Relaxed structures: C2/m As2Te3(100) on Fm-3m AgBr(100)

2 cells of As2Te3(100) on 5 of AgBr(100), with [010] along [011]; the film is strained by +1.2% and +0.9% in the plane and −0.2% along its normal. The learned potential PET-MAD placed the film on the substrate, for up to three pairs of terminations. DFT then relaxed up to 6 Å on each side of the interface, with the rest of the substrate held and the rest of the film rigid, and the same atoms of each slab alone.

The interface (40 Ag, 32 As, 40 Br and 48 Te atoms), relaxed in r2SCAN+rVV10:
160
Lattice="4.0586 0 0 0 20.293 0 0 0 64" pbc="T T F"
Br 4.055 0.018 6.532
Br 4.055 4.076 6.532
Br 4.055 8.135 6.532
Br 4.055 12.193 6.532
Br 4.055 16.252 6.532
Ag 2.028 2.046 6.831
Ag 2.028 6.104 6.831
Ag 2.028 10.163 6.831
Ag 2.028 14.221 6.831
Ag 2.028 18.28 6.831
Ag 0.006 0.01 9.39
Ag 0.006 4.068 9.39
Ag 0.006 8.127 9.39
Ag 0.006 12.185 9.39
Ag 0.006 16.244 9.39
Br 2.035 2.041 9.605
Br 2.035 6.1 9.605
Br 2.035 10.158 9.605
Br 2.035 14.217 9.605
Br 2.035 18.276 9.605
Br 0 0 12.423
Ag 2.029 2.029 12.423
Br 0 4.059 12.423
Ag 2.029 6.088 12.423
Br 0 8.117 12.423
Ag 2.029 10.146 12.423
Br 0 12.176 12.423
Ag 2.029 14.205 12.423
Br 0 16.234 12.423
Ag 2.029 18.264 12.423
Ag 0 0 15.293
Br 2.029 2.029 15.293
Ag 0 4.059 15.293
Br 2.029 6.088 15.293
Ag 0 8.117 15.293
Br 2.029 10.146 15.293
Ag 0 12.176 15.293
Br 2.029 14.205 15.293
Ag 0 16.234 15.293
Br 2.029 18.264 15.293
Br 0 0 18.163
Ag 2.029 2.029 18.163
Br 0 4.059 18.163
Ag 2.029 6.088 18.163
Br 0 8.117 18.163
Ag 2.029 10.146 18.163
Br 0 12.176 18.163
Ag 2.029 14.205 18.163
Br 0 16.234 18.163
Ag 2.029 18.264 18.163
Ag 0 0 21.032
Br 2.029 2.029 21.032
Ag 0 4.059 21.032
Br 2.029 6.088 21.032
Ag 0 8.117 21.032
Br 2.029 10.146 21.032
Ag 0 12.176 21.032
Br 2.029 14.205 21.032
Ag 0 16.234 21.032
Br 2.029 18.264 21.032
Br 4.05 12.097 23.819
Ag 2.017 14.249 23.755
Ag 2 1.976 23.94
Br 3.992 4.062 23.935
Ag 2.009 6.124 23.937
Br 0.007 8.139 23.85
Br 4.039 20.238 23.881
Ag 2.012 10.161 24.026
Br 4.036 16.32 24.004
Ag 2.005 18.255 24.109
Br 1.967 14.073 26.446
Ag 0.221 4.201 26.616
Ag 0.175 8.263 26.679
Ag 0.097 12.17 26.706
Br 1.938 1.828 26.762
Br 2.067 6.335 26.815
Ag 4.04 20.176 26.759
Br 2.349 10.192 26.973
Ag 0.03 16.203 27.031
Br 2.106 18.196 27.133
Te 3.915 3.809 29.323
Te 3.941 14.435 29.334
As 1.88 5.293 30.392
As 1.903 15.709 30.628
Te 1.887 0.687 30.685
Te 1.882 10.926 30.685
As 3.925 12.535 31.848
As 3.922 2.272 31.872
Te 3.916 7.756 31.99
Te 3.922 17.918 32.041
Te 1.885 4.232 32.784
Te 1.889 14.423 32.91
As 1.881 9.552 33.052
As 1.889 19.679 33.128
Te 3.917 11.213 34.191
Te 3.919 1.026 34.276
As 3.918 6.489 34.302
As 3.921 16.608 34.337
Te 1.89 7.841 35.563
Te 1.89 17.988 35.563
Te 1.886 3.55 36.536
Te 1.886 13.697 36.536
As 3.917 4.884 37.761
As 3.917 15.031 37.761
Te 3.917 0.144 37.929
Te 3.917 10.29 37.929
As 1.889 1.798 39.034
As 1.889 11.945 39.034
Te 1.882 7.11 39.298
Te 1.882 17.257 39.298
Te 3.919 3.671 40.093
Te 3.919 13.818 40.093
As 3.913 8.989 40.35
As 3.913 19.136 40.35
Te 1.884 0.498 41.451
Te 1.884 10.644 41.451
As 1.889 5.905 41.628
As 1.889 16.052 41.628
Te 3.919 7.242 42.852
Te 3.919 17.389 42.852
Te 3.916 2.951 43.825
Te 3.916 13.098 43.825
As 1.888 4.285 45.05
As 1.888 14.431 45.05
Te 1.887 9.691 45.218
Te 1.887 19.837 45.218
As 3.918 1.199 46.323
As 3.918 11.346 46.323
Te 3.911 6.511 46.587
Te 3.911 16.657 46.587
Te 1.889 3.072 47.382
Te 1.889 13.219 47.382
As 1.884 8.39 47.639
As 1.884 18.537 47.639
Te 3.913 10.045 48.74
Te 3.913 20.191 48.74
As 3.919 5.306 48.916
As 3.919 15.453 48.916
Te 1.89 6.643 50.141
Te 1.89 16.79 50.141
Te 1.886 2.352 51.113
Te 1.886 12.498 51.113
As 3.917 3.686 52.338
As 3.917 13.832 52.338
Te 3.914 9.102 52.468
Te 3.914 19.249 52.468
As 1.887 0.61 53.6
As 1.887 10.757 53.6
Te 1.887 5.954 53.892
Te 1.887 16.101 53.892
Te 3.917 2.439 54.652
Te 3.917 12.586 54.652
As 3.912 7.841 54.9
As 3.912 17.988 54.9
Te 1.887 9.488 56.033
Te 1.887 19.634 56.033
As 1.889 4.822 56.252
As 1.889 14.969 56.252
Te 3.913 6.186 57.444
Te 3.913 16.332 57.444

The strained slab of C2/m As2Te3(100) alone (32 As and 48 Te atoms), relaxed in r2SCAN+rVV10:
80
Lattice="4.0586 0 0 0 20.293 0 0 0 43.2" pbc="T T F"
Te 3.908 3.954 7.541
Te 3.908 14.1 7.544
As 1.878 5.337 8.721
As 1.878 15.484 8.722
Te 1.881 0.694 8.936
Te 1.879 10.839 8.937
As 3.909 2.316 10.057
As 3.907 12.461 10.058
Te 3.909 7.708 10.278
Te 3.911 17.854 10.279
Te 1.881 4.195 11.075
Te 1.879 14.341 11.075
As 1.878 9.516 11.353
As 1.881 19.664 11.352
Te 3.911 1.018 12.466
Te 3.908 11.163 12.467
As 3.915 6.439 12.578
As 3.915 16.585 12.579
Te 1.886 7.796 13.826
Te 1.886 17.943 13.826
Te 1.883 3.505 14.799
Te 1.883 13.652 14.799
As 3.913 4.839 16.024
As 3.913 14.985 16.024
Te 3.913 0.098 16.193
Te 3.913 10.245 16.193
As 1.885 1.753 17.298
As 1.885 11.899 17.298
Te 1.878 7.065 17.561
Te 1.878 17.211 17.561
Te 3.915 3.626 18.356
Te 3.915 13.772 18.356
As 3.909 8.944 18.613
As 3.909 19.091 18.613
Te 1.88 0.452 19.715
Te 1.88 10.599 19.715
As 1.885 5.86 19.891
As 1.885 16.006 19.891
Te 3.915 7.197 21.115
Te 3.915 17.343 21.115
Te 3.912 2.906 22.088
Te 3.912 13.052 22.088
As 1.884 4.239 23.313
As 1.884 14.386 23.313
Te 1.883 9.646 23.482
Te 1.883 19.792 23.482
As 3.914 1.154 24.586
As 3.914 11.3 24.586
Te 3.908 6.465 24.85
Te 3.908 16.612 24.85
Te 1.885 3.027 25.645
Te 1.885 13.173 25.645
As 1.88 8.345 25.902
As 1.88 18.491 25.902
Te 3.909 9.999 27.003
Te 3.909 20.146 27.003
As 3.915 5.261 27.18
As 3.915 15.407 27.18
Te 1.886 6.598 28.404
Te 1.886 16.744 28.404
Te 1.883 2.307 29.377
Te 1.883 12.453 29.377
As 3.913 3.64 30.602
As 3.913 13.787 30.602
Te 3.91 9.057 30.731
Te 3.91 19.203 30.731
As 1.883 0.565 31.863
As 1.883 10.711 31.863
Te 1.883 5.909 32.155
Te 1.883 16.055 32.155
Te 3.913 2.394 32.915
Te 3.913 12.54 32.915
As 3.908 7.796 33.163
As 3.908 17.942 33.163
Te 1.883 9.442 34.297
Te 1.883 19.589 34.297
As 1.885 4.777 34.515
As 1.885 14.923 34.515
Te 3.909 6.14 35.707
Te 3.909 16.287 35.707
